Relaxed structures from a DFT study of P substituting for Al at the Σ3 (112)[1-10] symmetric tilt grain boundary in CsCl-type NiAl

They can include metastable forms and reference structures, such as a clean host or a free molecule. Learned potentials proposed many of the starting structures, and made any amorphous part.

A periodic cell (Al87Ni88P), relaxed in r2SCAN with the first 24 atoms held:
176
Lattice="8.0999 4.9602 0 -8.0999 4.9602 0 0 0 25.9508" pbc="T T T"
Al -1.013 0.835 0
Ni -5.063 3.319 0
Ni -1.013 3.319 0
Ni 3.037 3.319 0
Al -5.063 5.794 0
Al -1.012 5.795 0
Al 3.037 5.795 0
Ni -1.012 8.279 0
Al -3.038 2.48 1.306
Al 1.012 2.48 1.306
Ni -7.088 4.926 1.26
Ni -3.038 4.926 1.26
Ni 1.012 4.926 1.26
Ni 5.063 4.926 1.26
Al -3.037 7.44 1.306
Al 1.012 7.44 1.306
Al -3.038 2.48 24.645
Al 1.012 2.48 24.645
Al -3.037 7.44 24.645
Al 1.012 7.44 24.645
Ni -7.088 4.926 24.691
Ni -3.038 4.926 24.691
Ni 1.012 4.926 24.691
Ni 5.063 4.926 24.691
Ni -1.013 1.645 2.359
Al -5.062 4.134 2.384
Al -1.013 4.136 2.39
Al 3.037 4.134 2.384
Ni -5.062 6.604 2.353
Ni -1.013 6.605 2.355
Ni 3.035 6.604 2.353
Al -1.013 9.095 2.382
Al 1.014 0.824 3.56
Ni -3.041 3.319 3.588
Ni 1.014 3.318 3.588
Ni 5.063 3.32 3.581
Al -3.036 5.783 3.566
Al 1.009 5.783 3.566
Al 5.059 5.784 3.56
Ni 1.011 8.28 3.581
Al -1.014 2.486 4.731
Al 3.042 2.479 4.729
Ni -5.063 4.962 4.734
Ni 3.035 4.962 4.734
Ni 7.086 4.97 4.728
Al -1.014 7.441 4.729
Al 3.031 7.439 4.729
Ni -1.014 4.967 4.751
Ni 1.015 1.663 5.88
Al -3.041 4.135 5.919
Al 1.014 4.135 5.918
Al 5.062 4.133 5.907
Ni -3.033 6.623 5.894
Ni 1.004 6.623 5.895
Ni 5.057 6.623 5.881
Al 1.01 9.094 5.907
Al -1.014 0.826 7.057
Ni -5.075 3.275 7.103
Ni -1.014 3.3 7.102
Ni 3.047 3.275 7.103
Al -5.061 5.765 7.062
Al -1.014 5.781 7.1
Al 3.034 5.765 7.062
Ni -1.014 8.252 7.089
Ni -7.092 4.948 8.222
Ni 5.065 4.947 8.222
Al -3.039 2.467 8.251
Al 1.011 2.467 8.251
Ni -3.048 4.935 8.252
Ni 1.02 4.935 8.251
Al -3.032 7.423 8.266
Al 1.004 7.423 8.267
Ni -1.014 1.64 9.4
Al -5.097 4.095 9.425
Al -1.014 4.131 9.439
Al 3.068 4.095 9.424
Ni -5.079 6.559 9.386
Ni 3.049 6.559 9.386
Al -1.014 9.112 9.375
Ni -1.015 6.619 9.506
Al 0.999 0.795 10.596
Ni -3.045 3.28 10.626
Ni 1.017 3.28 10.626
Al -3.083 5.734 10.576
Al 1.055 5.734 10.576
Al 5.073 5.756 10.595
Ni 5.161 3.259 10.704
Ni 0.908 8.216 10.707
P -1.018 7.417 11.624
Al -1.014 2.453 11.682
Al 3.045 2.458 11.663
Ni 7.087 4.869 11.72
Ni -5.076 4.969 11.715
Ni 3.049 4.969 11.714
Ni -1.013 5.135 11.735
Al 3.026 7.418 11.663
Ni -3.008 6.625 12.942
Ni 0.982 6.625 12.944
Ni 1.015 1.66 12.973
Al -3.031 4.138 12.973
Al 1.004 4.138 12.973
Al 5.03 4.166 13.013
Ni 5.056 6.62 12.972
Al 1.042 9.126 13.013
Ni -5.055 5.03 14.239
Ni 3.028 5.03 14.239
Al -1.014 7.479 14.204
Al -1.015 2.509 14.289
Al 3.042 2.512 14.275
Ni -1.014 5.006 14.251
Ni 7.086 5.035 14.255
Al 3.03 7.473 14.275
Ni -3.045 3.343 15.334
Ni 1.016 3.342 15.334
Ni 5.084 3.329 15.315
Al -3.032 5.811 15.347
Al 1.004 5.811 15.347
Ni 0.987 8.289 15.316
Al 1.015 0.851 15.365
Al 5.057 5.812 15.365
Al -5.071 4.154 16.533
Al -1.014 4.155 16.541
Al 3.043 4.154 16.533
Ni -5.058 6.618 16.548
Ni -1.014 6.627 16.531
Ni 3.031 6.618 16.549
Al -1.014 9.114 16.536
Ni -1.014 1.653 16.557
Al -3.042 2.494 17.701
Al 1.015 2.494 17.701
Ni -7.09 4.97 17.712
Ni -3.04 4.973 17.705
Ni 1.013 4.973 17.706
Ni 5.063 4.97 17.712
Al -3.035 7.454 17.695
Al 1.008 7.454 17.695
Al -1.013 0.835 18.888
Ni -5.068 3.306 18.854
Ni -1.013 3.306 18.854
Ni 3.041 3.307 18.855
Al -5.063 5.795 18.882
Al -1.014 5.796 18.876
Al 3.037 5.795 18.882
Ni -1.013 8.267 18.856
Al -3.039 4.153 20.036
Al 1.012 4.153 20.036
Al 5.062 4.153 20.039
Al 1.011 9.113 20.039
Ni 1.012 1.681 20.068
Ni -3.036 6.64 20.062
Ni 1.009 6.64 20.062
Ni 5.06 6.642 20.068
Al -1.014 2.495 21.223
Al 3.038 2.494 21.223
Ni -5.064 4.979 21.213
Ni -1.014 4.981 21.212
Ni 3.037 4.979 21.213
Ni 7.086 4.98 21.218
Al -1.013 7.454 21.223
Al 3.035 7.455 21.223
Al 1.012 0.833 22.39
Ni -3.039 3.329 22.367
Ni 1.013 3.329 22.367
Ni 5.063 3.329 22.367
Al -3.038 5.793 22.387
Al 1.011 5.792 22.387
Al 5.061 5.793 22.389
Ni 1.012 8.289 22.367
Ni -1.013 1.649 23.596
Al -5.063 4.14 23.565
Al -1.013 4.14 23.564
Al 3.037 4.14 23.566
Ni -5.062 6.609 23.595
Ni -1.013 6.609 23.595
Ni 3.037 6.609 23.595
Al -1.013 9.099 23.566

A periodic cell (Al87Ni88P), relaxed in r2SCAN with the first 24 atoms held:
176
Lattice="8.0999 4.9602 0 -8.0999 4.9602 0 0 0 25.9508" pbc="T T T"
Al -1.013 0.835 0
Ni -5.063 3.319 0
Ni -1.013 3.319 0
Ni 3.037 3.319 0
Al -5.063 5.794 0
Al -1.012 5.795 0
Al 3.037 5.795 0
Ni -1.012 8.279 0
Al -3.038 2.48 1.306
Al 1.012 2.48 1.306
Ni -7.088 4.926 1.26
Ni -3.038 4.926 1.26
Ni 1.012 4.926 1.26
Ni 5.063 4.926 1.26
Al -3.037 7.44 1.306
Al 1.012 7.44 1.306
Al -3.038 2.48 24.645
Al 1.012 2.48 24.645
Al -3.037 7.44 24.645
Al 1.012 7.44 24.645
Ni -7.088 4.926 24.691
Ni -3.038 4.926 24.691
Ni 1.012 4.926 24.691
Ni 5.063 4.926 24.691
Ni -1.013 1.647 2.353
Al -5.063 4.138 2.385
Al -1.013 4.138 2.385
Al 3.038 4.136 2.383
Ni -5.062 6.607 2.357
Ni -1.014 6.607 2.358
Ni 3.036 6.607 2.353
Al -1.013 9.097 2.384
Al 1.012 0.828 3.56
Ni -3.038 3.326 3.586
Ni 1.016 3.325 3.582
Ni 5.062 3.325 3.583
Al -3.038 5.79 3.568
Al 1.011 5.788 3.56
Al 5.062 5.789 3.558
Ni 1.009 8.285 3.582
Al -1.011 2.49 4.723
Al 3.039 2.489 4.732
Ni -5.067 4.972 4.737
Ni -1.01 4.973 4.738
Ni 3.037 4.973 4.73
Ni 7.086 4.973 4.731
Al -1.015 7.449 4.733
Al 3.035 7.45 4.723
Ni 1.012 1.671 5.88
Al 1.019 4.143 5.911
Al 5.062 4.145 5.909
Al -3.038 4.152 5.915
Ni -3.038 6.638 5.9
Ni 1.012 6.631 5.88
Ni 5.062 6.64 5.873
Al 1.005 9.103 5.912
Al -1.014 0.825 7.06
Ni -5.068 3.301 7.085
Ni -1.007 3.301 7.084
Ni 3.045 3.297 7.112
Al -5.068 5.784 7.067
Al -1.008 5.784 7.067
Al 3.038 5.785 7.059
Ni -1.021 8.257 7.112
Al -3.038 2.5 8.237
Al 1.011 2.473 8.247
Ni -7.102 4.944 8.244
Ni 1.026 4.945 8.244
Ni -3.038 4.983 8.249
Ni 5.062 4.972 8.219
Al 1.013 7.433 8.247
Al -3.038 7.458 8.296
Ni -1.015 1.636 9.384
Al -5.063 4.135 9.41
Al -1.013 4.135 9.41
Al 3.057 4.127 9.431
Ni -5.081 6.585 9.391
Ni -0.997 6.585 9.391
Ni 3.038 6.596 9.384
Al -1.033 9.087 9.432
Al 5.062 5.837 10.529
Al 0.983 0.803 10.598
Ni -3.037 3.345 10.628
Ni 1.004 3.3 10.611
Al -3.038 5.818 10.607
Al 1.041 5.763 10.598
Ni 1.02 8.261 10.611
Ni 5.062 3.389 10.837
Al 2.986 2.448 11.66
Al -1.019 2.484 11.667
Ni -5.067 4.988 11.71
Ni -1.008 4.988 11.71
Ni 3.112 4.979 11.738
Ni 7.014 4.978 11.738
Al -0.963 7.408 11.659
Al 3.043 7.444 11.667
Ni 0.984 1.632 12.974
Al 1.018 4.121 12.975
Al -3.038 4.152 12.975
P 5.062 4.203 12.976
Ni 5.061 6.539 12.974
Ni 1.036 6.593 12.974
Ni -3.04 6.724 12.974
Al 1.006 9.081 12.975
Ni -5.068 4.984 14.239
Ni -1.008 4.984 14.239
Ni 3.113 4.974 14.208
Ni 7.009 4.974 14.209
Al 2.985 2.444 14.291
Al -1.02 2.48 14.284
Al -0.963 7.404 14.291
Al 3.042 7.44 14.284
Ni 5.061 3.385 15.116
Ni -3.039 3.343 15.322
Ni 1.002 3.298 15.339
Al -3.039 5.815 15.342
Ni 1.019 8.258 15.339
Al 0.982 0.801 15.351
Al 1.041 5.761 15.351
Al 5.061 5.834 15.421
Al -5.064 4.133 16.54
Al -1.014 4.133 16.54
Al 3.056 4.125 16.518
Al -1.034 9.085 16.518
Ni -1.015 1.634 16.566
Ni -5.081 6.583 16.56
Ni -0.997 6.584 16.559
Ni 3.037 6.595 16.566
Al -3.039 2.498 17.713
Al 1.01 2.471 17.703
Ni -7.103 4.943 17.706
Ni 1.026 4.943 17.706
Ni -3.038 4.98 17.702
Ni 5.062 4.97 17.732
Al 1.012 7.431 17.702
Al -3.039 7.456 17.654
Ni 3.045 3.295 18.838
Ni -1.021 8.255 18.838
Al -1.015 0.823 18.891
Ni -5.069 3.299 18.866
Ni -1.008 3.299 18.866
Al -5.068 5.783 18.883
Al -1.009 5.783 18.883
Al 3.038 5.784 18.891
Al 1.019 4.141 20.039
Al 5.062 4.143 20.041
Al -3.039 4.15 20.036
Ni -3.039 6.636 20.05
Al 1.004 9.101 20.039
Ni 1.01 1.669 20.07
Ni 1.011 6.629 20.069
Ni 5.061 6.638 20.077
Al -1.011 2.488 21.228
Al 3.039 2.487 21.218
Ni -5.067 4.971 21.212
Ni -1.01 4.971 21.212
Ni 3.037 4.972 21.219
Ni 7.086 4.972 21.219
Al -1.016 7.448 21.218
Al 3.034 7.448 21.227
Al 1.012 0.827 22.391
Ni -3.038 3.324 22.365
Ni 1.015 3.324 22.368
Ni 5.062 3.323 22.367
Al -3.038 5.789 22.383
Al 1.011 5.787 22.39
Al 5.062 5.787 22.392
Ni 1.009 8.284 22.368
Ni -1.012 1.646 23.598
Al -5.063 4.137 23.566
Al -1.013 4.137 23.566
Al 3.038 4.136 23.567
Ni -5.062 6.606 23.593
Ni -1.014 6.606 23.593
Ni 3.036 6.607 23.598
Al -1.014 9.096 23.567

A periodic cell (Al87Ni88P), relaxed in r2SCAN with the first 24 atoms held:
176
Lattice="8.0999 4.9602 0 -8.0999 4.9602 0 0 0 25.9508" pbc="T T T"
Al -1.013 0.835 0
Ni -5.063 3.319 0
Ni -1.013 3.319 0
Ni 3.037 3.319 0
Al -5.063 5.794 0
Al -1.012 5.795 0
Al 3.037 5.795 0
Ni -1.012 8.279 0
Al -3.038 2.48 1.306
Al 1.012 2.48 1.306
Ni -7.088 4.926 1.26
Ni -3.038 4.926 1.26
Ni 1.012 4.926 1.26
Ni 5.063 4.926 1.26
Al -3.037 7.44 1.306
Al 1.012 7.44 1.306
Al -3.038 2.48 24.645
Al 1.012 2.48 24.645
Al -3.037 7.44 24.645
Al 1.012 7.44 24.645
Ni -7.088 4.926 24.691
Ni -3.038 4.926 24.691
Ni 1.012 4.926 24.691
Ni 5.063 4.926 24.691
Ni -1.011 1.647 2.358
Al -5.062 4.139 2.389
Al -1.014 4.138 2.388
Al 3.037 4.138 2.38
Ni -5.063 6.608 2.351
Ni -1.014 6.608 2.352
Ni 3.034 6.607 2.358
Al -1.012 9.099 2.381
Al 1.018 0.83 3.562
Ni -3.038 3.33 3.596
Ni 1.013 3.326 3.58
Ni 5.062 3.333 3.575
Al -3.039 5.791 3.562
Al 1.005 5.79 3.563
Al 5.061 5.797 3.562
Ni 1.011 8.286 3.581
Al -1.009 2.492 4.729
Al 3.039 2.492 4.721
Ni -5.057 4.976 4.748
Ni -1.021 4.976 4.748
Ni 3.031 4.98 4.724
Ni 7.091 4.98 4.724
Al -1.016 7.452 4.721
Al 3.032 7.453 4.73
Ni 1.026 1.668 5.888
Al 1.01 4.144 5.909
Al -3.039 4.161 5.947
Al 5.061 4.164 5.895
Ni -3.039 6.644 5.875
Ni 0.996 6.628 5.889
Ni 5.061 6.655 5.888
Al 1.012 9.104 5.909
Al -1.009 0.83 7.059
Ni -5.075 3.292 7.093
Ni -1.002 3.292 7.091
Ni 3.039 3.303 7.077
Al -5.054 5.785 7.081
Al -1.025 5.785 7.082
Al 3.031 5.79 7.059
Ni -1.016 8.264 7.077
Ni -7.098 4.94 8.238
Ni 1.02 4.941 8.237
Ni 5.062 4.995 8.223
Al -3.039 7.491 8.196
Al -3.039 2.502 8.263
Al 1.045 2.461 8.257
Al 0.977 7.421 8.258
Ni -3.04 5.008 8.373
Ni -1 1.631 9.391
Al -5.105 4.109 9.388
Al -0.973 4.108 9.387
Al 3.05 4.137 9.412
Ni -4.957 6.577 9.448
Ni -1.124 6.574 9.45
Ni 3.021 6.591 9.392
Al -1.027 9.097 9.413
Al 1.036 0.841 10.59
Ni 5.062 3.194 10.623
Ni 1.004 3.333 10.612
Ni -3.038 3.451 10.625
P -3.039 5.8 10.583
Al 0.986 5.801 10.59
Al 5.062 5.792 10.581
Ni 1.02 8.294 10.613
Al -1.028 2.515 11.66
Al 2.991 2.554 11.696
Ni 3.027 5.038 11.702
Ni 7.098 5.037 11.702
Ni -4.933 5.072 11.657
Ni -1.141 5.07 11.658
Al -0.968 7.513 11.696
Al 3.051 7.476 11.66
Ni -3.039 6.589 12.883
Ni 1.004 1.669 12.972
Al -3.038 4.1 13.032
Al 5.062 4.125 12.959
Al 0.983 4.156 12.956
Ni 1.016 6.629 12.971
Ni 5.06 6.595 12.961
Al 1.04 9.116 12.957
Ni -5.068 4.982 14.218
Ni -1.01 4.983 14.218
Ni 3.035 4.977 14.222
Ni 7.087 4.979 14.222
Al -1.017 2.465 14.278
Al 3.045 2.467 14.282
Al -1.023 7.427 14.282
Al 3.038 7.425 14.278
Al 1.01 0.823 15.35
Ni -3.04 3.297 15.347
Ni 1.009 3.316 15.31
Ni 5.06 3.313 15.325
Al -3.039 5.781 15.34
Al 1.012 5.783 15.35
Ni 1.012 8.276 15.31
Al 5.061 5.772 15.353
Al -5.065 4.129 16.528
Al -1.012 4.13 16.528
Al 3.035 4.128 16.529
Al -1.013 9.089 16.529
Ni -1.015 1.631 16.553
Ni -5.062 6.591 16.551
Ni -1.016 6.591 16.551
Ni 3.037 6.59 16.553
Al -3.039 2.469 17.703
Al 1.012 2.473 17.691
Ni -7.088 4.95 17.702
Ni -3.038 4.944 17.703
Ni 1.012 4.95 17.702
Ni 5.061 4.947 17.711
Al -3.039 7.43 17.695
Al 1.01 7.434 17.691
Al -1.012 0.815 18.882
Ni -5.066 3.288 18.853
Ni -1.011 3.288 18.853
Ni 3.037 3.287 18.852
Al -5.063 5.775 18.881
Al -1.014 5.775 18.881
Al 3.035 5.775 18.883
Ni -1.014 8.247 18.852
Al -3.039 4.137 20.036
Al 1.012 4.139 20.035
Al 5.061 4.136 20.038
Al 1.011 9.099 20.035
Ni 1.012 1.667 20.064
Ni -3.039 6.623 20.064
Ni 1.011 6.627 20.064
Ni 5.061 6.623 20.065
Al -1.013 2.483 21.222
Al 3.037 2.482 21.222
Ni -5.064 4.967 21.212
Ni -1.014 4.967 21.212
Ni 3.036 4.966 21.213
Ni 7.086 4.966 21.213
Al -1.014 7.443 21.221
Al 3.036 7.442 21.222
Al 1.012 0.825 22.388
Ni -3.038 3.321 22.366
Ni 1.012 3.322 22.366
Ni 5.062 3.321 22.367
Al -3.038 5.785 22.388
Al 1.012 5.786 22.388
Al 5.061 5.785 22.389
Ni 1.012 8.282 22.366
Ni -1.013 1.646 23.596
Al -5.063 4.135 23.565
Al -1.013 4.135 23.565
Al 3.037 4.136 23.565
Ni -5.062 6.606 23.596
Ni -1.013 6.605 23.596
Ni 3.037 6.606 23.596
Al -1.013 9.096 23.565

A periodic cell (Al87Ni88P), relaxed in r2SCAN with the first 24 atoms held:
176
Lattice="8.0999 4.9602 0 -8.0999 4.9602 0 0 0 25.9508" pbc="T T T"
Al -1.013 0.835 0
Ni -5.063 3.319 0
Ni -1.013 3.319 0
Ni 3.037 3.319 0
Al -5.063 5.794 0
Al -1.012 5.795 0
Al 3.037 5.795 0
Ni -1.012 8.279 0
Al -3.038 2.48 1.306
Al 1.012 2.48 1.306
Ni -7.088 4.926 1.26
Ni -3.038 4.926 1.26
Ni 1.012 4.926 1.26
Ni 5.063 4.926 1.26
Al -3.037 7.44 1.306
Al 1.012 7.44 1.306
Al -3.038 2.48 24.645
Al 1.012 2.48 24.645
Al -3.037 7.44 24.645
Al 1.012 7.44 24.645
Ni -7.088 4.926 24.691
Ni -3.038 4.926 24.691
Ni 1.012 4.926 24.691
Ni 5.063 4.926 24.691
Ni -1.013 1.647 2.349
Al -5.066 4.132 2.386
Al -1.013 4.139 2.386
Al 3.041 4.132 2.386
Ni -5.064 6.602 2.352
Ni -1.013 6.607 2.365
Ni 3.037 6.602 2.352
Al -1.013 9.092 2.385
Al 1.011 0.821 3.558
Ni -3.042 3.322 3.579
Ni 1.016 3.322 3.578
Ni 5.068 3.319 3.595
Al -3.043 5.782 3.564
Al 1.016 5.781 3.563
Al 5.062 5.781 3.558
Ni 1.006 8.279 3.595
Al -1.013 2.493 4.716
Al 3.037 2.47 4.727
Ni -5.079 4.95 4.744
Ni -1.014 4.981 4.742
Ni 3.051 4.951 4.743
Ni 7.086 4.969 4.725
Al 3.036 7.43 4.727
Al -1.014 7.449 4.763
Ni 1.008 1.656 5.87
Al -3.04 4.128 5.912
Al 1.013 4.128 5.911
Al 5.072 4.123 5.933
Ni -3.049 6.606 5.884
Ni 1.022 6.606 5.882
Ni 5.064 6.616 5.869
Al 1 9.082 5.933
Al -1.014 0.842 7.012
Ni -5.052 3.25 7.092
Ni -1.013 3.29 7.097
Ni 3.025 3.25 7.093
Al -5.099 5.736 7.079
Al 3.072 5.736 7.079
Al -1.013 5.774 7.081
Ni -1.014 8.281 7.237
Ni -3.048 4.91 8.245
Ni 1.021 4.909 8.245
Al -3.083 7.37 8.225
Al 1.055 7.369 8.225
Al -3.028 2.44 8.256
Al 1.001 2.439 8.256
Ni -7.205 4.877 8.318
Ni 5.177 4.879 8.317
Ni -1.014 1.491 9.386
Al -5.079 4.12 9.414
Al -1.013 4.109 9.411
Al 3.053 4.12 9.414
Ni -5.067 6.583 9.399
Ni 3.04 6.583 9.398
Ni -1.014 6.684 9.404
P -1.013 9.065 9.422
Al 1.056 0.856 10.624
Ni -3.046 3.321 10.629
Ni 1.022 3.321 10.629
Ni 5.158 3.333 10.566
Al -3.031 5.78 10.587
Al 1.005 5.779 10.587
Al 5.019 5.816 10.624
Ni 0.919 8.291 10.567
Ni 7.088 4.896 11.559
Al -1.013 2.425 11.657
Al 3.076 2.507 11.661
Ni -1.013 4.936 11.697
Ni -5.05 5.015 11.717
Ni 3.025 5.015 11.718
Al -1.013 7.364 11.73
Al 2.998 7.467 11.661
Ni 1.024 1.659 12.978
Al -3.038 4.136 12.974
Al 1.011 4.136 12.974
Al 5.069 4.138 12.956
Ni -3.038 6.612 12.987
Ni 1.008 6.611 12.986
Ni 5.046 6.619 12.979
Al 1.005 9.098 12.957
Ni -5.068 5.015 14.227
Ni -1.014 5.044 14.226
Ni 3.04 5.014 14.228
Ni 7.086 5.044 14.165
Al -1.014 2.529 14.273
Al 3.039 2.503 14.277
Al -1.014 7.483 14.306
Al 3.033 7.463 14.277
Al 1.005 0.847 15.35
Ni -3.041 3.338 15.329
Ni 1.013 3.337 15.329
Ni 5.059 3.344 15.323
Al 5.067 5.808 15.35
Ni 1.013 8.305 15.323
Al -3.042 5.807 15.363
Al 1.014 5.807 15.363
Ni -1.014 1.67 16.547
Al -5.064 4.156 16.534
Al -1.014 4.163 16.533
Al 3.037 4.156 16.534
Al -1.013 9.13 16.518
Ni -5.069 6.618 16.555
Ni -1.014 6.624 16.56
Ni 3.042 6.618 16.555
Al -3.036 2.498 17.699
Al 1.009 2.498 17.699
Ni -7.091 4.975 17.702
Ni -3.039 4.974 17.712
Ni 1.013 4.974 17.712
Ni 5.065 4.975 17.703
Al -3.04 7.459 17.697
Al 1.013 7.459 17.697
Ni -1.013 8.274 18.848
Al -1.013 0.84 18.88
Ni -5.061 3.308 18.856
Ni -1.013 3.314 18.861
Ni 3.035 3.308 18.856
Al -5.066 5.796 18.884
Al -1.014 5.8 18.885
Al 3.039 5.796 18.884
Al -3.039 4.156 20.04
Al 1.013 4.156 20.04
Al 5.062 4.155 20.035
Al 1.011 9.116 20.035
Ni 1.01 1.683 20.066
Ni -3.041 6.643 20.065
Ni 1.013 6.643 20.065
Ni 5.063 6.643 20.066
Al -1.013 2.496 21.224
Al 3.036 2.495 21.223
Ni -5.065 4.98 21.215
Ni -1.014 4.981 21.215
Ni 3.038 4.98 21.215
Ni 7.086 4.981 21.212
Al -1.013 7.457 21.22
Al 3.037 7.455 21.223
Al 1.011 0.833 22.389
Ni -3.038 3.33 22.368
Ni 1.012 3.33 22.368
Ni 5.062 3.33 22.366
Al -3.039 5.794 22.388
Al 1.013 5.794 22.388
Al 5.062 5.793 22.389
Ni 1.012 8.29 22.366
Ni -1.013 1.65 23.596
Al -5.064 4.14 23.566
Al -1.013 4.14 23.566
Al 3.037 4.14 23.566
Ni -5.063 6.61 23.596
Ni -1.013 6.609 23.593
Ni 3.037 6.61 23.596
Al -1.013 9.1 23.564

A slab (Al87Ni88P), relaxed in r2SCAN with the first 24 atoms held:
176
Lattice="8.0999 4.9602 0 -8.0999 4.9602 0 0 0 37.57" pbc="T T F"
Al -3.037 2.486 18.064
Al 1.013 2.486 18.064
Ni -7.087 4.933 18.107
Ni -3.037 4.933 18.107
Ni 1.013 4.933 18.107
Ni 5.063 4.933 18.107
Al -3.037 7.446 18.064
Al 1.013 7.446 18.064
Al -1.012 0.849 19.371
Ni -5.062 3.335 19.375
Ni -1.012 3.335 19.375
Ni 3.038 3.335 19.375
Al -5.062 5.809 19.371
Al -1.012 5.809 19.371
Al 3.038 5.809 19.371
Ni -1.012 8.295 19.375
Ni -7.087 4.955 20.629
Ni -3.037 4.955 20.629
Ni 1.013 4.955 20.629
Ni 5.063 4.955 20.629
Al -3.037 2.508 20.678
Al 1.013 2.507 20.678
Al -3.037 7.468 20.678
Al 1.013 7.468 20.678
Al -3.039 4.104 6.503
Al 1.011 4.104 6.503
Al 5.061 4.104 6.503
Al 1.011 9.064 6.503
Ni 1.011 1.575 6.651
Ni -3.038 6.535 6.651
Ni 1.011 6.535 6.651
Ni 5.061 6.535 6.651
Al -1.013 2.481 7.501
Al 3.037 2.481 7.501
Al -1.013 7.441 7.501
Al 3.037 7.441 7.501
Ni -5.064 4.983 7.604
Ni -1.014 4.983 7.604
Ni 3.036 4.983 7.604
Ni 7.086 4.982 7.604
Al 1.012 0.808 8.839
Ni -3.038 3.288 8.805
Ni 1.012 3.288 8.805
Ni 5.062 3.288 8.804
Al -3.038 5.768 8.839
Al 1.012 5.768 8.839
Al 5.062 5.768 8.839
Ni 1.012 8.248 8.804
Ni -1.012 1.683 9.946
Al -5.063 4.147 9.935
Al -1.013 4.147 9.935
Al 3.037 4.147 9.935
Ni -5.062 6.643 9.946
Ni -1.012 6.644 9.946
Ni 3.038 6.643 9.946
Al -1.012 9.107 9.935
Al -3.037 2.473 11.135
Al 1.013 2.473 11.135
Ni -7.087 4.944 11.144
Ni -3.037 4.944 11.144
Ni 1.013 4.944 11.144
Ni 5.063 4.944 11.144
Al -3.037 7.433 11.135
Al 1.013 7.433 11.135
Al -1.012 0.83 12.292
Ni -5.062 3.303 12.279
Ni -1.012 3.303 12.279
Ni 3.038 3.303 12.279
Al -5.062 5.79 12.291
Al -1.012 5.79 12.292
Al 3.038 5.79 12.292
Ni -1.012 8.263 12.279
Ni 1.013 1.665 13.48
Al -3.037 4.14 13.465
Al 1.013 4.14 13.465
Al 5.063 4.14 13.465
Ni -3.037 6.625 13.48
Ni 1.013 6.625 13.48
Ni 5.063 6.625 13.48
Al 1.013 9.1 13.465
Al -1.012 2.484 14.644
Al 3.038 2.484 14.644
Ni -5.062 4.968 14.627
Ni -1.012 4.968 14.628
Ni 3.038 4.968 14.627
Ni 7.088 4.968 14.628
Al -1.012 7.444 14.644
Al 3.038 7.444 14.644
Al 1.013 0.831 15.806
Ni -3.036 3.326 15.788
Ni 1.014 3.326 15.788
Ni 5.063 3.327 15.789
Al -3.037 5.791 15.806
Al 1.013 5.791 15.806
Al 5.063 5.791 15.806
Ni 1.014 8.287 15.789
Ni -1.012 1.651 17.018
Al -5.062 4.141 16.985
Al -1.012 4.141 16.985
Al 3.038 4.141 16.985
Ni -5.062 6.612 17.018
Ni -1.012 6.611 17.017
Ni 3.038 6.612 17.018
Al -1.012 9.101 16.985
Ni -1.012 1.671 21.722
Ni -5.063 6.627 21.723
Ni -1.012 6.629 21.724
Ni 3.039 6.627 21.723
Al -5.062 4.158 21.756
Al -1.012 4.16 21.758
Al 3.038 4.158 21.756
Al -1.012 9.121 21.76
Al 1.011 0.848 22.935
Al -3.035 5.809 22.933
Al 1.012 5.809 22.933
Al 5.066 5.809 22.935
Ni -3.035 3.345 22.957
Ni 1.012 3.345 22.958
Ni 5.062 3.346 22.956
Ni 1.014 8.306 22.956
Al -1.012 2.503 24.092
Al 3.037 2.501 24.09
Ni -5.06 4.987 24.099
Ni -1.011 4.99 24.111
Ni 3.037 4.988 24.099
Ni 7.088 4.986 24.115
Al -1.012 7.462 24.092
Al 3.039 7.461 24.09
Ni 1.012 1.686 25.277
Al -3.037 4.165 25.286
Al 1.013 4.165 25.286
Al 5.06 4.164 25.284
Ni -3.04 6.643 25.27
Ni 1.016 6.643 25.27
Ni 5.065 6.646 25.278
Al 1.016 9.124 25.284
Al -1.012 0.857 26.435
Ni -5.058 3.309 26.433
Ni -1.012 3.328 26.435
Ni 3.034 3.309 26.433
Al -5.064 5.802 26.43
Al 3.04 5.802 26.431
Ni -1.012 8.272 26.431
Al -1.012 5.814 26.451
Al -3.033 2.517 27.643
Al 1.008 2.517 27.643
Ni -7.087 5.014 27.619
Ni -3.046 5.004 27.619
Ni 1.023 5.005 27.62
Ni 5.064 5.013 27.619
Al -3.041 7.474 27.624
Al 1.017 7.474 27.624
Al -5.082 4.128 28.738
Al 3.057 4.128 28.738
Al -1.013 4.162 28.75
Al -1.012 9.126 28.697
Ni -1.012 1.662 28.785
Ni -5.066 6.611 28.758
Ni 3.042 6.611 28.758
Ni -1.012 6.678 28.81
Ni 5.119 3.32 29.984
Ni -3.035 3.364 29.967
Ni 1.008 3.364 29.967
Al -3.053 5.812 30.04
Al 1.028 5.812 30.041
Ni 0.955 8.28 29.984
Al 0.999 0.847 30.076
Al 5.076 5.808 30.077
Ni 7.087 4.795 30.923
Ni -5.066 4.913 30.914
Ni 3.04 4.913 30.914
Ni -1.013 4.999 30.933
P -1.013 7.424 30.971
Al -1.013 2.515 31.062
Al 3.026 2.481 31.063
Al 3.048 7.441 31.063
